Relaxed structures: P63/mmc InGaO3(0001) on Pbcn MgNb2O6(100)

6 cells of InGaO3(0001) on 2 of MgNb2O6(100), with [01-10] along [010]; the film is strained by +0.6% and −1.2% in the plane and +0.4% along its normal. The learned potential PET-MAD placed the film on the substrate, for up to three pairs of terminations. DFT then relaxed up to 6 Å on each side of the interface, with the rest of the substrate held and the rest of the film rigid, and the same atoms of each slab alone.

The interface (18 Ga, 18 In, 12 Mg, 24 Nb and 126 O atoms), relaxed in r2SCAN+rVV10:
198
Lattice="0 5.6844 0 -10.0287 0 0 0 0 53.76" pbc="T T F"
Mg -6.03 4.141 7.064
Mg -1.016 4.141 7.064
O -6.835 2.431 7.403
O -1.82 2.431 7.403
O -9.977 0.307 7.622
O -4.963 0.307 7.622
O -9.361 3.428 7.581
O -4.347 3.428 7.581
O -7.368 5.32 7.681
O -2.354 5.32 7.681
Nb -6.323 1.192 8.571
Nb -1.309 1.192 8.571
Nb -8.807 4.658 8.745
Nb -3.793 4.658 8.745
O -7.974 0.807 9.807
O -2.959 0.807 9.807
O -5.458 4.962 9.886
O -0.444 4.962 9.886
O -5.413 2.15 10.024
O -0.399 2.15 10.024
O -7.903 3.562 10.063
O -2.888 3.562 10.063
Nb -8.795 1.805 11.254
Nb -3.781 1.805 11.254
Nb -6.276 3.886 11.264
Nb -1.262 3.886 11.264
O -7.161 2.243 12.169
O -2.147 2.243 12.169
O -9.669 3.442 12.169
O -4.654 3.442 12.169
O -9.587 0.645 12.392
O -4.572 0.645 12.392
O -7.08 5.04 12.392
O -2.065 5.04 12.392
Mg -6.268 0.938 13.513
Mg -1.254 0.938 13.513
Mg -8.775 4.747 13.513
Mg -3.761 4.747 13.513
O -7.963 0.645 14.634
O -2.949 0.645 14.634
O -5.456 5.04 14.634
O -0.442 5.04 14.634
O -5.375 2.243 14.858
O -0.36 2.243 14.858
O -7.882 3.442 14.858
O -2.867 3.442 14.858
Nb -8.765 1.794 15.769
Nb -3.751 1.794 15.769
Nb -6.258 3.89 15.769
Nb -1.244 3.89 15.769
O -7.118 2.14 16.969
O -2.104 2.14 16.969
O -9.625 3.544 16.969
O -4.611 3.544 16.969
O -9.625 0.702 17.136
O -4.611 0.702 17.136
O -7.118 4.982 17.136
O -2.104 4.982 17.136
Nb -6.258 1.048 18.335
Nb -1.244 1.048 18.335
Nb -8.765 4.636 18.335
Nb -3.751 4.636 18.335
O -7.882 0.6 19.247
O -2.867 0.6 19.247
O -5.375 5.085 19.247
O -0.36 5.085 19.247
O -5.456 2.197 19.471
O -0.442 2.197 19.471
O -7.963 3.487 19.471
O -2.949 3.487 19.471
Mg -8.775 1.904 20.591
Mg -3.761 1.904 20.591
Mg -6.268 3.78 20.591
Mg -1.254 3.78 20.591
O -7.08 2.197 21.712
O -2.065 2.197 21.712
O -9.587 3.487 21.712
O -4.572 3.487 21.712
O -9.669 0.6 21.936
O -4.654 0.6 21.936
O -7.161 5.085 21.936
O -2.147 5.085 21.936
Nb -1.274 0.977 22.756
Nb -6.293 1.034 22.862
Nb -8.736 4.574 22.886
Nb -3.862 4.628 22.906
O -7.926 0.678 24.003
O -0.483 2.201 24.114
O -5.386 4.899 24.081
O -0.329 5.123 24.056
O -2.859 0.617 24.189
O -7.84 3.51 24.18
O -2.88 3.457 24.184
O -5.369 1.972 24.347
Nb -8.99 1.694 25.265
Nb -1.268 3.995 25.335
Nb -3.715 1.848 25.413
Nb -6.341 3.868 25.708
O -9.66 3.527 25.96
O -4.434 3.544 26.225
O -7.504 2.293 26.342
O -1.971 2.259 26.316
O -7.063 5.261 26.396
O -9.611 0.792 26.692
O -1.721 4.904 26.912
O -4.27 0.906 27.019
O -6.192 3.348 27.927
Mg -3.468 4.928 27.913
Mg -9.915 5.034 27.948
Ga -1.407 2.465 28.128
Ga -7.899 2.626 28.191
Ga -4.749 2.28 28.252
O -9.694 3.13 28.315
O -3.115 3.092 28.506
O -1.344 2.035 29.943
O -7.96 2.124 29.949
O -9.805 5.155 29.932
O -3.148 5.213 29.916
O -4.897 2.074 30.062
O -6.453 5.013 30.142
In -9.762 3.133 30.931
In -3.098 3.139 30.885
In -8.098 0.259 31.081
In -1.442 0.261 31.127
In -4.798 0.247 31.15
In -6.433 3.166 31.169
O -1.434 4.008 32.033
O -9.76 1.255 32.091
O -3.093 1.273 32.101
O -8.192 4.023 32.112
O -4.681 4.014 32.12
O -6.465 1.259 32.161
O -8.112 0.302 34.059
O -4.769 0.302 34.059
O -1.426 0.302 34.059
Ga -9.783 1.236 34.059
Ga -6.441 1.236 34.059
Ga -3.098 1.236 34.059
O -9.783 3.144 34.059
O -6.44 3.144 34.059
O -3.098 3.144 34.059
Ga -8.112 4.078 34.059
Ga -4.769 4.078 34.059
Ga -1.426 4.078 34.059
O -9.784 1.224 36.018
O -6.441 1.224 36.018
O -3.098 1.224 36.018
O -8.112 4.066 36.018
O -4.769 4.066 36.018
O -1.426 4.066 36.018
In -8.112 0.282 37.076
In -4.769 0.282 37.076
In -1.426 0.282 37.076
In -9.784 3.125 37.076
In -6.441 3.125 37.076
In -3.098 3.125 37.076
O -8.112 2.183 38.134
O -4.769 2.183 38.134
O -1.426 2.183 38.134
O -9.784 5.026 38.134
O -6.441 5.026 38.134
O -3.098 5.026 38.134
O -8.113 0.263 40.093
O -4.77 0.263 40.093
O -1.427 0.263 40.093
Ga -8.113 2.17 40.094
Ga -4.77 2.17 40.094
Ga -1.427 2.17 40.094
O -9.784 3.105 40.093
O -6.441 3.105 40.093
O -3.098 3.105 40.093
Ga -9.784 5.013 40.094
Ga -6.441 5.013 40.094
Ga -3.098 5.013 40.094
O -9.785 5.037 42.015
O -6.442 5.037 42.015
O -3.099 5.037 42.015
O -8.115 2.173 42.089
O -4.772 2.173 42.089
O -1.429 2.173 42.089
In -8.113 0.248 43.023
In -4.77 0.248 43.023
In -1.427 0.248 43.023
In -9.785 3.172 43.184
In -6.442 3.172 43.184
In -3.099 3.172 43.184
O -8.112 4.117 44.142
O -4.769 4.117 44.142
O -1.426 4.117 44.142
O -9.784 1.18 44.221
O -6.441 1.18 44.221
O -3.098 1.18 44.221
Ga -9.786 0.806 46.004
Ga -6.443 0.806 46.004
Ga -3.1 0.806 46.004
O -8.114 0.739 46.694
O -4.771 0.739 46.694
O -1.429 0.739 46.694

The strained slab of P63/mmc InGaO3(0001) alone (18 Ga, 18 In and 54 O atoms), relaxed in r2SCAN+rVV10:
90
Lattice="0 5.6844 0 -10.0287 0 0 0 0 33.6" pbc="T T F"
O -9.788 2.703 7.209
O -6.445 2.703 7.209
O -3.102 2.703 7.209
Ga -8.116 2.642 7.893
Ga -4.774 2.642 7.893
Ga -1.431 2.642 7.893
O -8.114 2.212 9.658
O -4.772 2.212 9.659
O -1.429 2.212 9.658
O -9.785 4.955 9.729
O -6.442 4.955 9.729
O -3.099 4.955 9.73
In -8.114 0.22 10.692
In -4.771 0.22 10.692
In -1.428 0.22 10.692
In -9.785 3.143 10.863
In -6.443 3.143 10.863
In -3.1 3.143 10.863
O -9.785 1.218 11.791
O -6.442 1.218 11.791
O -3.099 1.218 11.791
O -8.114 4.042 11.867
O -4.771 4.042 11.867
O -1.428 4.042 11.867
O -8.114 0.294 13.786
O -4.771 0.294 13.786
O -1.428 0.294 13.786
Ga -9.786 1.228 13.787
Ga -6.443 1.228 13.787
Ga -3.1 1.228 13.787
O -9.785 3.136 13.786
O -6.442 3.136 13.786
O -3.1 3.136 13.786
Ga -8.114 4.071 13.787
Ga -4.771 4.071 13.787
Ga -1.428 4.071 13.787
O -9.786 1.216 15.746
O -6.443 1.216 15.746
O -3.1 1.216 15.746
O -8.114 4.058 15.746
O -4.771 4.058 15.746
O -1.428 4.058 15.746
In -8.114 0.275 16.804
In -4.771 0.275 16.804
In -1.428 0.275 16.804
In -9.786 3.117 16.804
In -6.443 3.117 16.804
In -3.1 3.117 16.804
O -8.114 2.176 17.862
O -4.771 2.176 17.862
O -1.428 2.176 17.862
O -9.786 5.018 17.862
O -6.443 5.018 17.862
O -3.1 5.018 17.862
O -8.115 0.255 19.821
O -4.772 0.255 19.821
O -1.429 0.255 19.821
Ga -8.115 2.163 19.821
Ga -4.772 2.163 19.821
Ga -1.429 2.163 19.821
O -9.786 3.097 19.821
O -6.443 3.097 19.821
O -3.1 3.097 19.821
Ga -9.786 5.005 19.821
Ga -6.443 5.005 19.821
Ga -3.1 5.005 19.821
O -9.787 5.029 21.742
O -6.444 5.029 21.742
O -3.101 5.029 21.742
O -8.117 2.165 21.816
O -4.774 2.165 21.816
O -1.431 2.165 21.816
In -8.115 0.24 22.75
In -4.772 0.24 22.75
In -1.43 0.24 22.75
In -9.787 3.164 22.911
In -6.444 3.164 22.911
In -3.101 3.164 22.911
O -9.786 1.173 23.949
O -6.443 1.173 23.949
O -3.1 1.173 23.949
O -8.114 4.109 23.87
O -4.771 4.109 23.87
O -1.428 4.109 23.87
Ga -9.788 0.798 25.731
Ga -6.445 0.798 25.731
Ga -3.103 0.798 25.731
O -8.117 0.731 26.421
O -4.774 0.731 26.421
O -1.431 0.731 26.421
